Relaxed point defects in CaAl4S7 (Pmn21)

Each is one defect in a periodic cell, named by the atoms that it adds and removes. Nearby atoms may have rearranged, and its site needn't be the most stable one. Unless it was free, the lattice is the bulk crystal's, which may come from another functional.

S in place of one Ca atom (Al32Ca7S57, charge -3, atomic moments summing to 0.6 μB), relaxed in r2SCAN:
96
Lattice="0 -12.5269 0 0 -6.2635 12.1283 -15.1202 0 0" pbc="T T T"
S -12.904 -2.355 0.012
S -2.22 -2.356 0.012
S -11.31 -11.443 0.13
S -7.562 -11.402 0.14
S -3.813 -11.443 0.129
S -11.182 -5.17 0.124
S -3.942 -5.171 0.124
S -13.341 -7.92 0.199
S -1.782 -7.921 0.199
S -7.562 -5.113 0.169
Ca -0.002 -5.578 1.08
S -0.003 -12.974 1.327
Al -13.54 -1.876 2.176
Al -1.584 -1.878 2.176
Al -11.387 -11.41 2.444
Al -3.736 -11.411 2.444
Al -13.312 -8.367 2.406
Al -1.811 -8.368 2.405
Al -11.417 -5.045 2.409
Al -3.706 -5.047 2.409
S -13.37 -4.129 2.875
S -1.754 -4.13 2.876
S -11.522 -13.584 3.084
S -3.602 -13.585 3.084
S -5.781 -10.809 3.15
S -9.342 -10.808 3.15
S -13.166 -10.398 3.208
S -1.957 -10.399 3.208
S -0.002 -7.324 3.209
S -11.465 -7.214 3.151
S -3.658 -7.215 3.15
S -9.371 -4.467 3.156
S -5.752 -4.47 3.156
S -0.002 -13.842 3.852
Ca -7.562 -12.961 3.919
Ca -7.562 -6.689 3.955
Al -9.394 -10.329 5.333
Al -5.729 -10.33 5.333
Al -9.372 -4.027 5.341
Al -5.752 -4.028 5.341
Al -11.312 -13.547 5.357
Al -3.812 -13.548 5.357
Al -11.366 -7.23 5.434
Al -3.757 -7.23 5.433
S -9.303 -14.383 5.814
S -5.821 -14.384 5.814
S -9.373 -8.156 5.849
S -5.75 -8.156 5.849
S -13.107 -14.483 6.24
S -2.017 -14.485 6.24
S -11.228 -11.414 6.188
S -3.895 -11.415 6.187
S -7.561 -11.305 6.167
S -11.212 -5.075 6.196
S -7.562 -5.05 6.177
S -3.912 -5.076 6.197
Ca -0.003 -12.523 6.314
S -13.318 -7.877 6.264
S -1.806 -7.878 6.264
Ca -0.002 -5.766 7.149
Al -13.263 -14.725 8.453
Al -1.86 -14.725 8.453
Al -11.328 -11.504 8.502
Al -3.795 -11.506 8.502
Al -13.292 -8.446 8.454
Al -1.831 -8.446 8.454
Al -11.33 -5.215 8.493
Al -3.793 -5.217 8.493
S -13.294 -10.615 8.899
S -1.829 -10.616 8.898
S -13.309 -16.876 9.017
S -1.815 -16.877 9.017
S -0.002 -13.623 9
S -9.32 -10.888 9.25
S -5.803 -10.89 9.25
S -11.377 -7.381 9.17
S -3.746 -7.383 9.17
S -5.764 -17.051 9.274
S -9.359 -17.049 9.274
S -11.409 -13.674 9.268
S -3.714 -13.676 9.269
S -0.001 -7.471 9.301
Ca -7.562 -6.747 10.007
Ca -7.562 -13.091 10.171
Al -9.359 -10.346 11.432
Al -5.765 -10.347 11.431
Al -9.42 -16.678 11.491
Al -5.703 -16.68 11.491
Al -11.299 -7.374 11.495
Al -3.824 -7.375 11.495
Al -11.346 -13.588 11.58
Al -3.777 -13.588 11.58
S -9.238 -8.166 11.864
S -5.885 -8.166 11.863
S -9.37 -14.518 12.044
S -5.753 -14.519 12.043

S in place of one Al atom (Al31Ca8S57, charge +3), loosely relaxed in r2SCAN:
96
Lattice="0 -12.5269 0 0 -6.2635 12.1283 -15.1202 0 0" pbc="T T T"
S -3.834 -11.478 0.117
S -11.262 -11.363 0.079
S -1.784 -7.924 0.116
S -1.912 -1.962 0.114
S -13.37 -1.715 0.064
S -7.544 -11.377 0.194
S -13.41 -8.052 0.173
S -3.891 -5.151 0.152
S -7.615 -5.093 0.178
Ca -0.315 -12.215 0.494
Ca -0.31 -5.537 0.829
S -13.288 -8.464 2.239
Al -1.871 -8.545 2.237
Al -11.584 -4.971 2.173
Al -11.286 -11.4 2.345
Al -13.442 -2.03 2.264
Al -3.786 -11.511 2.422
Al -3.814 -5.249 2.444
Al -1.9 -2.184 2.353
S -13.435 -10.472 2.657
S -1.758 -10.656 2.792
S -13.491 -4.212 2.841
S -0.119 -13.534 3.03
S -14.967 -7.557 3.024
S -1.83 -4.347 2.957
S -11.607 -13.504 3.115
S -3.755 -13.675 3.177
S -9.383 -10.684 3.178
S -5.703 -10.699 3.199
S -3.573 -7.405 3.208
S -5.807 -4.666 3.233
S -10.848 -6.819 3.283
S -9.56 -5.087 3.287
Ca -7.401 -12.947 3.888
Ca -7.269 -7.035 4.141
Al -11.37 -13.571 5.415
Al -9.356 -10.361 5.409
Al -5.662 -10.382 5.427
Al -5.698 -4.114 5.412
Al -3.741 -13.617 5.504
Al -3.659 -7.319 5.525
Al -9.341 -4.152 5.549
S -9.322 -14.482 5.563
Al -11.231 -7.185 5.657
S -5.75 -14.481 5.927
S -9.291 -8.199 5.996
S -5.617 -8.241 6.058
S -13.319 -14.261 6.226
S -11.229 -11.426 6.172
S -7.524 -11.385 6.168
S -3.796 -11.436 6.204
S -1.664 -7.972 6.234
S -13.256 -7.896 6.164
S -7.518 -5.173 6.223
S -3.806 -5.137 6.217
S -1.756 -14.296 6.264
S -11.263 -5.019 6.312
Ca -0.05 -12.028 7.102
Ca -0.026 -5.678 7.151
Al -13.308 -14.714 8.422
Al -1.78 -8.453 8.435
Al -13.263 -8.403 8.377
Al -1.813 -14.723 8.473
Al -11.325 -11.489 8.475
Al -3.782 -11.505 8.513
Al -3.782 -5.244 8.525
Al -11.318 -5.164 8.615
S -13.304 -10.573 8.9
S -1.796 -10.613 9.006
S -1.807 -16.877 9.068
S -13.327 -16.85 9.056
S -11.436 -13.676 9.247
S -3.706 -13.684 9.224
S -9.331 -10.845 9.217
S -11.373 -7.376 9.207
S -3.683 -7.432 9.2
S -5.768 -17.11 9.272
S -9.323 -16.996 9.29
S -15.097 -13.709 9.304
S -5.777 -10.872 9.274
S -15.082 -7.433 9.27
Ca -7.532 -13.066 10.119
Ca -7.582 -6.766 10.085
Al -9.371 -10.334 11.385
Al -5.717 -16.656 11.463
Al -9.335 -16.6 11.494
Al -11.308 -13.58 11.519
Al -3.812 -13.571 11.507
Al -5.782 -10.372 11.458
Al -3.838 -7.388 11.489
Al -11.367 -7.298 11.506
S -5.751 -14.497 12.044
S -9.415 -8.209 12.048
S -5.834 -8.209 11.98
S -9.382 -14.445 12.113
S -11.361 -11.35 12.096

S in place of one Al atom (Al31Ca8S57, charge +1), loosely relaxed in r2SCAN:
96
Lattice="0 -12.5269 0 0 -6.2635 12.1283 -15.1202 0 0" pbc="T T T"
S -3.849 -11.486 0.083
S -11.242 -11.402 0.112
S -7.542 -11.405 0.146
S -1.75 -7.925 0.102
S -3.869 -5.153 0.11
S -1.883 -1.926 0.109
S -13.296 -1.781 0.137
S -13.364 -8.128 0.21
S -11.26 -5.128 0.195
S -7.581 -5.143 0.169
Ca -0.186 -12.281 0.617
Ca -0.007 -5.654 1.005
Al -1.89 -8.607 2.2
S -13.332 -8.597 2.272
Al -13.306 -2.2 2.344
Al -1.835 -2.246 2.341
Al -3.827 -11.599 2.386
Al -11.288 -11.462 2.389
Al -3.781 -5.285 2.403
Al -11.142 -5.056 2.532
S -13.486 -10.634 2.627
S -1.801 -10.727 2.768
S -13.263 -4.363 2.918
S -1.766 -4.417 2.906
S -3.699 -13.751 3.149
S -0.02 -13.68 3.063
S -15.014 -7.702 3.073
S -3.573 -7.446 3.143
S -11.529 -13.552 3.218
S -5.78 -10.907 3.163
S -9.416 -10.698 3.248
S -5.754 -4.641 3.168
S -9.31 -3.972 3.189
S -10.756 -7.125 3.268
Ca -7.898 -6.657 3.946
Ca -7.628 -13.057 4.051
Al -5.754 -10.35 5.343
Al -5.751 -4.125 5.35
Al -3.764 -7.326 5.45
Al -9.362 -3.905 5.431
Al -3.779 -13.582 5.458
Al -11.375 -13.489 5.536
Al -9.39 -10.294 5.48
Al -11.194 -7.183 5.485
S -5.77 -8.179 5.825
S -5.766 -14.481 5.897
S -9.394 -14.309 6.096
S -1.784 -14.22 6.238
S -3.874 -11.398 6.161
S -11.31 -11.321 6.228
S -7.56 -11.346 6.208
S -9.327 -8.189 6.176
S -1.746 -7.949 6.189
S -13.25 -7.834 6.162
S -7.603 -5.051 6.189
S -3.861 -5.146 6.163
S -11.221 -5.005 6.208
S -13.353 -14.187 6.274
Ca -0.029 -12.007 7.141
Ca -15.107 -5.696 7.085
Al -13.266 -8.382 8.349
Al -1.833 -14.708 8.427
Al -1.801 -8.438 8.383
Al -13.325 -14.7 8.454
Al -11.361 -11.465 8.533
Al -3.813 -11.491 8.462
Al -11.305 -5.169 8.492
Al -3.802 -5.249 8.461
S -1.827 -10.597 8.95
S -13.311 -16.856 9
S -1.822 -16.873 8.969
S -13.334 -10.533 8.965
S -5.777 -17.114 9.232
S -3.714 -13.668 9.195
S -15.104 -7.427 9.231
S -11.406 -7.354 9.202
S -3.696 -7.43 9.17
S -9.332 -17.032 9.266
S -0.016 -13.716 9.313
S -9.356 -10.87 9.271
S -5.793 -10.863 9.257
S -11.511 -13.629 9.352
Ca -7.592 -6.791 10.028
Ca -7.548 -13.076 10.082
Al -5.725 -16.67 11.426
Al -9.34 -16.637 11.462
Al -3.779 -13.572 11.486
Al -9.381 -10.38 11.451
Al -5.771 -10.395 11.451
Al -3.822 -7.389 11.466
Al -11.337 -7.323 11.494
Al -11.264 -13.553 11.635
S -5.813 -8.225 11.946
S -5.724 -14.511 11.998
S -9.365 -8.21 11.974
S -9.321 -14.488 12.065

S in place of one Al atom (Al31Ca8S57, charge +2, atomic moments summing to 0.7 μB), loosely relaxed in r2SCAN:
96
Lattice="0 -12.5269 0 0 -6.2635 12.1283 -15.1202 0 0" pbc="T T T"
S -3.846 -11.485 0.094
S -11.252 -11.401 0.095
S -1.761 -7.923 0.107
S -3.877 -5.153 0.127
S -11.315 -5.137 0.115
S -1.899 -1.948 0.112
S -13.319 -1.78 0.1
S -7.548 -11.4 0.17
S -13.388 -8.126 0.162
S -7.591 -5.139 0.174
Ca -0.22 -12.277 0.537
Ca -0.127 -5.602 0.923
S -13.306 -8.552 2.222
Al -1.873 -8.585 2.211
Al -1.853 -2.214 2.348
Al -13.354 -2.144 2.307
Al -3.8 -11.565 2.397
Al -11.278 -11.451 2.365
Al -3.781 -5.27 2.418
Al -11.353 -5.073 2.409
S -13.452 -10.568 2.644
S -1.771 -10.702 2.765
S -1.784 -4.381 2.926
S -13.379 -4.314 2.885
S -0.045 -13.614 3.039
S -14.967 -7.653 3.039
S -3.714 -13.718 3.167
S -11.543 -13.55 3.169
S -5.735 -10.811 3.175
S -9.404 -10.679 3.216
S -3.551 -7.425 3.173
S -5.76 -4.655 3.205
S -9.374 -4.4 3.206
S -10.892 -7.107 3.261
Ca -7.515 -12.975 3.994
Ca -7.596 -6.82 4.062
Al -9.384 -10.31 5.447
Al -5.713 -10.342 5.375
Al -5.724 -4.104 5.383
Al -3.76 -13.581 5.483
Al -11.376 -13.509 5.484
Al -3.719 -7.302 5.481
Al -11.248 -7.182 5.544
Al -9.36 -4.004 5.453
S -5.758 -14.463 5.91
S -9.355 -14.354 5.882
S -5.719 -8.175 5.898
S -9.326 -8.173 6.086
S -13.343 -14.204 6.249
S -3.842 -11.394 6.181
S -11.283 -11.348 6.204
S -7.546 -11.33 6.198
S -1.722 -7.953 6.219
S -13.279 -7.856 6.182
S -7.568 -5.076 6.213
S -3.834 -5.125 6.195
S -11.245 -5.009 6.238
S -1.771 -14.237 6.258
Ca -0.037 -12.003 7.135
Ca -0.015 -5.682 7.123
Al -13.32 -14.702 8.433
Al -13.272 -8.388 8.378
Al -1.798 -8.436 8.417
Al -1.828 -14.706 8.454
Al -11.346 -11.469 8.512
Al -3.801 -11.488 8.486
Al -11.31 -5.172 8.531
Al -3.797 -5.24 8.497
S -13.323 -10.548 8.949
S -13.315 -16.851 9.017
S -1.82 -16.866 9.02
S -1.816 -10.597 8.981
S -3.716 -13.668 9.21
S -11.388 -7.368 9.2
S -3.701 -7.427 9.186
S -5.781 -17.113 9.255
S -9.326 -17.028 9.269
S -15.117 -13.711 9.316
S -11.472 -13.652 9.286
S -9.347 -10.863 9.258
S -5.788 -10.861 9.265
S -15.102 -7.421 9.264
Ca -7.532 -13.08 10.098
Ca -7.587 -6.794 10.062
Al -5.727 -16.666 11.449
Al -9.385 -10.384 11.44
Al -9.342 -16.634 11.467
Al -3.793 -13.573 11.498
Al -5.779 -10.39 11.457
Al -3.833 -7.392 11.481
Al -11.345 -7.329 11.496
Al -11.283 -13.575 11.562
S -5.734 -14.508 12.026
S -9.386 -8.228 12.016
S -5.823 -8.225 11.972
S -9.352 -14.484 12.08

Ca in place of one S atom (Al32Ca9S55, charge +2), loosely relaxed in r2SCAN:
96
Lattice="0 -12.5269 0 0 -6.2635 12.1283 -15.1202 0 0" pbc="T T T"
S -11.283 -11.426 0.104
S -3.844 -11.418 0.095
S -11.311 -5.155 0.142
S -3.807 -5.15 0.129
S -7.561 -11.388 0.204
S -7.558 -5.12 0.191
S -13.323 -1.809 0.222
S -1.795 -1.788 0.215
Ca -15.108 -12.1 0.908
Al -13.721 -8.507 2.123
Al -1.391 -8.514 2.107
Al -11.362 -11.457 2.396
Al -3.767 -11.445 2.386
Al -11.454 -5.261 2.439
Al -3.676 -5.246 2.424
Al -13.332 -2.124 2.444
Al -1.798 -2.098 2.434
S -13.393 -10.616 2.79
S -1.73 -10.615 2.778
S -11.427 -13.628 3.149
S -3.706 -13.614 3.141
S -5.741 -10.775 3.15
S -13.336 -4.26 3.085
S -1.812 -4.228 3.08
S -9.385 -10.792 3.158
S -12 -7.345 3.208
S -3.075 -7.313 3.214
S -9.444 -4.753 3.219
S -5.686 -4.761 3.216
S 0 -13.596 3.259
Ca -0.054 -6.231 3.931
Ca -7.559 -12.986 3.97
Ca -7.566 -6.831 4.006
Al -9.408 -10.342 5.343
Al -5.709 -10.335 5.336
Al -11.293 -13.591 5.434
Al -3.824 -13.584 5.428
Al -9.385 -4.14 5.387
Al -5.737 -4.138 5.383
Al -11.463 -7.261 5.453
Al -3.653 -7.251 5.453
S -9.478 -8.167 5.826
S -5.636 -8.158 5.815
S -9.315 -14.484 5.865
S -5.801 -14.482 5.86
S -13.245 -14.373 6.193
S -1.87 -14.361 6.186
S -11.267 -11.413 6.179
S -3.85 -11.405 6.17
S -7.555 -11.282 6.18
S -11.284 -5.121 6.248
S -7.559 -5.138 6.199
S -3.834 -5.111 6.241
S -13.47 -7.804 6.307
S -1.641 -7.786 6.306
Ca -15.11 -12.219 6.655
Ca -15.107 -5.607 7.663
Al -13.169 -14.754 8.387
Al -1.943 -14.746 8.378
Al -11.29 -11.507 8.477
Al -3.825 -11.5 8.468
Al -13.34 -8.448 8.485
Al -1.77 -8.443 8.484
Al -11.276 -5.29 8.54
Al -3.841 -5.286 8.533
S -13.36 -10.674 8.867
S -1.754 -10.669 8.858
S -15.116 -13.763 8.999
S -13.197 -16.836 9.167
S -1.917 -16.831 9.151
S -11.367 -13.66 9.214
S -3.749 -13.656 9.202
S -3.678 -7.469 9.246
S -9.306 -17.153 9.284
S -5.815 -17.157 9.276
S -9.359 -10.805 9.3
S -5.759 -10.807 9.292
S -11.437 -7.472 9.257
S -15.114 -7.557 9.502
Ca -7.563 -13.05 10.127
Ca -7.563 -6.841 10.163
Ca -15.106 -11.998 11.081
Al -9.376 -16.666 11.474
Al -5.751 -16.664 11.465
Al -11.337 -13.596 11.535
Al -3.782 -13.592 11.521
Al -9.391 -10.38 11.512
Al -5.729 -10.377 11.503
Al -11.354 -7.357 11.583
Al -3.765 -7.347 11.571
S -9.379 -14.496 12.035
S -5.739 -14.493 12.023
S -13.409 -14.191 12.097
S -1.71 -14.182 12.09
S -9.368 -8.223 12.062
S -5.749 -8.219 12.051

Ca in place of one S atom (Al32Ca9S55, charge -2), loosely relaxed in r2SCAN:
96
Lattice="0 -12.5269 0 0 -6.2635 12.1283 -15.1202 0 0" pbc="T T T"
S -11.191 -5.247 0.036
S -7.725 -11.212 0.144
S -13.3 -7.818 0.138
S -3.829 -5.119 0.112
S -7.506 -4.957 0.096
S -3.879 -11.379 0.162
S -1.759 -8 0.174
S -1.828 -1.783 0.205
S -13.33 -1.158 0.174
Ca -0.048 -5.729 0.961
Ca -0.352 -12.081 1.206
Al -11.121 -11.716 2.097
Al -13.297 -8.383 2.324
Al -11.33 -5.214 2.306
Al -13.336 -2.039 2.254
Al -1.838 -8.416 2.379
Al -3.832 -5.241 2.418
Al -1.862 -2.24 2.414
Al -3.866 -11.501 2.459
S -13.236 -10.606 2.476
S -13.351 -4.252 2.597
S -1.84 -4.393 2.939
S -1.915 -10.559 3.023
S -11.438 -7.376 3.104
S -3.731 -7.407 3.147
S -9.373 -4.536 3.13
S -11.485 -13.723 3.238
S -3.728 -13.683 3.172
S -9.333 -10.924 3.206
S -5.843 -10.871 3.205
S -0.008 -7.422 3.174
S -5.797 -4.557 3.179
S -0.067 -13.769 3.288
Ca -7.669 -6.763 3.939
Ca -7.663 -13.098 4.056
Al -9.43 -10.398 5.369
Al -5.803 -10.382 5.396
Al -9.568 -4.18 5.36
Al -5.835 -4.136 5.39
Al -11.373 -13.636 5.496
Al -3.81 -13.589 5.477
Al -11.387 -7.259 5.453
Al -3.795 -7.306 5.461
S -9.379 -8.217 5.789
S -9.391 -14.534 5.927
S -5.791 -14.492 5.937
S -5.779 -8.21 5.895
S -11.466 -5.124 6.049
S -13.34 -8.161 6.097
S -1.814 -14.218 6.232
S -11.289 -11.454 6.208
S -7.602 -11.388 6.249
S -3.9 -11.411 6.166
S -1.786 -7.918 6.195
S -7.665 -5.138 6.159
S -3.938 -5.142 6.188
S -13.343 -14.335 6.286
Ca -14.785 -5.843 7.013
Ca -15.018 -12.083 7.099
Al -13.138 -8.531 8.325
Al -1.794 -14.741 8.407
Al -1.717 -8.42 8.376
Al -13.217 -14.777 8.473
Al -11.309 -11.552 8.527
Al -3.73 -11.484 8.457
Al -3.771 -5.25 8.487
S -1.759 -16.91 8.889
S -1.737 -10.604 8.886
S -11.187 -7.711 8.924
S -13.316 -10.688 8.951
S -9.316 -17.012 9.15
S -13.241 -16.946 9.073
S -11.342 -13.74 9.21
S -3.653 -13.653 9.219
S -9.338 -10.813 9.242
S -5.657 -10.716 9.224
S -14.977 -7.506 9.186
S -3.598 -7.413 9.228
S -5.731 -17.108 9.292
S -15.086 -13.789 9.268
Al -11.232 -5.542 9.488
Ca -7.451 -12.878 9.972
Ca -7.769 -6.637 10.144
Al -9.629 -16.318 11.366
Al -9.412 -10.292 11.438
Al -5.694 -10.266 11.425
Al -5.835 -16.607 11.485
Al -11.079 -13.854 11.526
Al -3.728 -13.571 11.521
Al -3.763 -7.276 11.52
Ca -12.694 -16.758 11.824
S -8.911 -14.184 11.848
Al -11.145 -6.699 11.854
S -5.682 -14.44 12.013
S -9.381 -8.136 12.041
S -5.747 -8.115 11.971

Ca in place of one S atom (Al32Ca9S55, charge -4), relaxed in r2SCAN:
96
Lattice="0 -12.5269 0 0 -6.2635 12.1283 -15.1202 0 0" pbc="T T T"
S -3.841 -11.32 0.111
S -1.737 -7.819 0.144
S -3.892 -5.05 0.112
S -7.584 -4.84 0.117
S -13.438 -7.64 0.21
S -11.225 -5.296 0.155
S -13.506 -2.213 0.236
S -1.859 -1.748 0.182
S -7.575 -11.216 0.283
Ca -14.935 -12.356 1.025
Ca -15.004 -5.525 1.065
Al -11.144 -11.563 1.735
Al -1.782 -8.393 2.308
Al -13.299 -8.316 2.348
Al -3.749 -11.436 2.411
S -13.183 -10.541 2.394
Al -11.323 -5.341 2.449
Al -3.816 -5.218 2.404
Al -1.84 -2.164 2.392
Al -13.311 -2.329 2.452
S -1.756 -10.567 2.839
S -1.856 -4.321 2.936
S -11.534 -13.682 3.148
S -3.695 -7.389 3.128
S -13.3 -4.458 3.076
S -9.347 -4.54 3.119
S -3.705 -13.617 3.159
S -9.338 -11.123 3.173
S -5.726 -10.805 3.193
S -11.424 -7.453 3.239
S -0.038 -7.377 3.207
S -5.784 -4.54 3.181
S -0.021 -13.8 3.306
Ca -7.667 -6.732 3.889
Ca -7.581 -13.081 4.012
Al -9.369 -10.435 5.269
Al -9.54 -4.145 5.327
Al -11.332 -13.58 5.367
Al -5.747 -10.347 5.379
Al -3.768 -7.28 5.437
Al -5.827 -4.119 5.391
Al -3.776 -13.558 5.462
S -9.246 -8.257 5.65
Al -11.319 -7.307 5.802
S -9.358 -14.491 5.864
S -5.748 -14.473 5.93
S -5.739 -8.181 5.892
S -13.409 -8.218 5.971
S -11.393 -5.085 6.072
S -1.79 -14.201 6.221
S -11.227 -11.42 6.174
S -7.536 -11.378 6.207
S -3.856 -11.384 6.174
S -1.772 -7.883 6.207
S -7.653 -5.11 6.174
S -3.935 -5.122 6.182
S -13.288 -14.242 6.252
Ca -14.751 -5.84 6.897
Ca -14.997 -12.082 7.069
Al -13.192 -8.593 8.171
S -11.157 -7.68 8.308
Al -13.153 -14.757 8.416
Al -1.758 -14.719 8.402
Al -1.702 -8.373 8.391
Al -11.282 -11.585 8.48
Al -3.721 -11.442 8.469
Al -3.811 -5.218 8.485
S -13.335 -16.923 8.94
S -1.795 -16.887 8.87
S -13.292 -10.699 8.908
S -1.725 -10.56 8.888
S -14.921 -7.476 9.146
S -15.041 -13.775 9.226
S -11.311 -13.728 9.237
S -3.611 -13.609 9.197
S -5.685 -10.747 9.229
S -3.588 -7.378 9.228
S -5.788 -17.117 9.286
S -9.36 -10.809 9.272
Al -11.519 -5.826 9.543
S -9.654 -17.106 9.637
Ca -7.55 -12.895 10.134
Ca -7.921 -6.607 10.338
Al -5.749 -10.222 11.412
Al -5.795 -16.589 11.483
Al -3.713 -13.491 11.495
Al -9.549 -10.255 11.463
Al -3.779 -7.219 11.519
Al -11.098 -13.932 11.63
Ca -12.675 -16.49 11.672
Al -9.673 -16.352 11.906
S -9.75 -8.084 11.897
S -5.777 -8.068 11.949
Al -11.843 -6.911 11.896
S -5.657 -14.397 11.953
S -8.885 -14.195 12.069

Ca in place of one S atom (Al32Ca9S55, charge +3, atomic moments summing to 0.3 μB), relaxed in r2SCAN:
96
Lattice="0 -12.5269 0 0 -6.2635 12.1283 -15.1202 0 0" pbc="T T T"
S -11.284 -11.441 0.108
S -3.838 -11.434 0.104
S -11.315 -5.141 0.132
S -3.804 -5.138 0.128
S -7.56 -11.389 0.219
S -7.559 -5.133 0.191
S -13.313 -1.85 0.214
S -1.805 -1.834 0.209
Ca -15.11 -12.17 0.801
Al -13.355 -8.596 2.036
Al -1.766 -8.605 2.021
Al -11.337 -11.502 2.395
Al -3.789 -11.495 2.39
Al -11.437 -5.209 2.426
Al -3.687 -5.199 2.419
Al -13.337 -2.131 2.442
Al -1.788 -2.111 2.436
S -13.398 -10.646 2.78
S -1.725 -10.649 2.775
S -13.342 -4.265 3.091
S -1.796 -4.238 3.092
S -11.427 -13.652 3.158
S -15.118 -13.572 3.231
S -3.701 -13.643 3.154
S -9.392 -10.778 3.161
S -5.732 -10.769 3.156
S -11.967 -7.299 3.239
S -3.102 -7.275 3.248
S -9.433 -4.73 3.222
S -5.692 -4.741 3.22
Ca -0.041 -6.279 3.884
Ca -7.56 -12.99 3.964
Ca -7.567 -6.824 4.007
Al -5.712 -10.346 5.349
Al -11.297 -13.599 5.45
Al -3.823 -13.594 5.447
Al -9.407 -10.348 5.353
Al -9.379 -4.129 5.397
Al -5.742 -4.131 5.394
Al -11.442 -7.26 5.518
Al -3.675 -7.256 5.52
S -9.463 -8.172 5.846
S -5.654 -8.168 5.834
S -9.314 -14.476 5.879
S -5.805 -14.477 5.874
S -13.255 -14.383 6.194
S -1.863 -14.374 6.19
S -11.278 -11.411 6.17
S -3.84 -11.406 6.167
S -7.558 -11.3 6.183
S -7.56 -5.139 6.206
S -13.477 -7.797 6.299
S -1.639 -7.79 6.302
S -11.284 -5.11 6.257
S -3.835 -5.107 6.253
Ca -15.114 -12.235 6.657
Ca -15.11 -5.577 7.657
Al -13.18 -14.744 8.389
Al -1.936 -14.743 8.385
Al -11.286 -11.497 8.466
Al -3.831 -11.494 8.464
Al -13.344 -8.428 8.485
Al -1.769 -8.426 8.488
Al -3.844 -5.273 8.549
Al -11.273 -5.276 8.552
S -13.358 -10.656 8.859
S -1.758 -10.655 8.858
S -15.118 -13.744 9.032
S -13.197 -16.823 9.179
S -1.916 -16.824 9.17
S -11.369 -13.652 9.205
S -3.748 -13.651 9.198
S -3.681 -7.464 9.247
S -9.304 -17.141 9.294
S -5.816 -17.142 9.29
S -9.356 -10.806 9.294
S -5.764 -10.806 9.29
S -11.435 -7.466 9.252
S -15.116 -7.533 9.504
Ca -7.562 -13.057 10.121
Ca -7.561 -6.835 10.163
Ca -15.111 -11.827 10.998
Al -9.372 -16.667 11.485
Al -5.751 -16.666 11.48
Al -11.318 -13.574 11.511
Al -3.803 -13.57 11.504
Al -9.379 -10.377 11.504
Al -5.741 -10.376 11.5
Al -11.348 -7.373 11.577
Al -3.772 -7.365 11.571
S -9.39 -14.497 12.056
S -5.729 -14.495 12.051
S -13.41 -14.189 12.079
S -1.711 -14.186 12.071
S -9.361 -8.224 12.063
S -5.756 -8.222 12.059

Ca in place of one S atom (Al32Ca9S55, charge +1, atomic moments summing to 0.3 μB), loosely relaxed in r2SCAN:
96
Lattice="0 -12.5269 0 0 -6.2635 12.1283 -15.1202 0 0" pbc="T T T"
S -11.27 -11.403 0.109
S -3.851 -11.395 0.105
S -11.303 -5.159 0.129
S -3.816 -5.156 0.127
S -7.559 -11.377 0.198
S -7.559 -5.103 0.183
S -13.338 -1.737 0.209
S -1.779 -1.723 0.206
Ca -15.111 -12.017 0.961
Al -13.749 -8.454 2.174
Al -1.356 -8.452 2.165
Al -11.352 -11.426 2.405
Al -3.769 -11.41 2.401
Al -11.43 -5.253 2.432
Al -3.699 -5.244 2.428
Al -13.321 -2.086 2.42
Al -1.806 -2.064 2.416
S -13.369 -10.579 2.825
S -1.747 -10.574 2.817
S -13.291 -4.215 3.027
S -1.858 -4.184 3.037
S -11.416 -13.599 3.146
S -3.71 -13.581 3.144
S -9.364 -10.79 3.17
S -5.758 -10.774 3.167
S -11.938 -7.344 3.19
S -3.151 -7.323 3.198
S -9.418 -4.737 3.212
S -5.714 -4.745 3.211
S 0.001 -13.584 3.259
Ca -7.556 -12.998 3.991
Ca -7.566 -6.832 4.015
Ca -0.046 -6.03 4.071
Al -11.299 -13.586 5.433
Al -3.82 -13.578 5.432
Al -9.396 -10.343 5.357
Al -5.724 -10.338 5.356
Al -9.394 -4.152 5.386
Al -5.729 -4.153 5.384
Al -11.468 -7.305 5.45
Al -3.653 -7.3 5.452
S -9.456 -8.17 5.828
S -5.663 -8.164 5.824
S -9.326 -14.494 5.872
S -5.79 -14.494 5.867
S -13.251 -14.352 6.183
S -1.867 -14.343 6.181
S -11.256 -11.413 6.188
S -3.864 -11.406 6.187
S -7.558 -11.308 6.202
S -11.287 -5.153 6.233
S -7.562 -5.136 6.206
S -3.834 -5.148 6.232
S -13.422 -7.979 6.286
S -1.697 -7.973 6.286
Ca -15.114 -12.203 6.686
Ca -15.11 -5.639 7.472
Al -13.177 -14.774 8.369
Al -1.939 -14.772 8.366
Al -11.3 -11.526 8.485
Al -3.816 -11.523 8.484
Al -13.34 -8.483 8.476
Al -1.776 -8.481 8.476
Al -11.293 -5.305 8.525
Al -3.824 -5.301 8.523
S -13.356 -10.704 8.917
S -1.76 -10.702 8.915
S -15.118 -13.784 9.002
S -13.212 -16.855 9.131
S -1.901 -16.855 9.123
S -11.368 -13.684 9.21
S -3.747 -13.681 9.207
S -3.678 -7.478 9.25
S -9.316 -17.169 9.276
S -5.804 -17.168 9.273
S -9.362 -10.814 9.292
S -5.757 -10.813 9.29
S -11.439 -7.482 9.252
S -15.118 -7.562 9.441
Ca -7.559 -13.037 10.124
Ca -7.56 -6.833 10.165
Ca -15.109 -12.064 11.124
Al -9.371 -16.657 11.461
Al -5.749 -16.653 11.457
Al -11.34 -13.602 11.53
Al -3.776 -13.599 11.527
Al -9.397 -10.375 11.5
Al -5.722 -10.372 11.497
Al -11.362 -7.33 11.568
Al -3.757 -7.322 11.565
S -9.366 -14.487 12.014
S -5.75 -14.483 12.013
S -5.739 -8.214 12.049
S -13.395 -14.215 12.118
S -1.718 -14.206 12.114
S -9.378 -8.216 12.051
